Relaxed structures from a DFT study of gaseous SiH2ClBr; name: bromochlorosilane

They can include metastable forms and fragments. An ion may have rearranged or come apart. Learned potentials proposed many of the starting structures.

The cation of SiH2ClBr (1 Br, 1 Cl, 2 H and 1 Si atoms, charge +1, doublet), relaxed in ωB97X-D3(BJ):
5
pbc="F F F"
Si -0.333 -0.166 -0.07
H -0.384 -1.238 -1.064
H -1.553 0.485 0.406
Cl 1.059 -0.482 1.407
Br 1.21 1.402 -0.679

The anion of SiH2ClBr (1 Br, 1 Cl, 2 H and 1 Si atoms, charge -1, doublet), relaxed in ωB97X-D3(BJ):
5
pbc="F F F"
Si 0.183 -0.014 0.117
H -0.197 -0.952 -0.976
H -1.038 0.731 0.534
Cl 0.11 -1.546 1.784
Br 0.942 1.782 -1.46
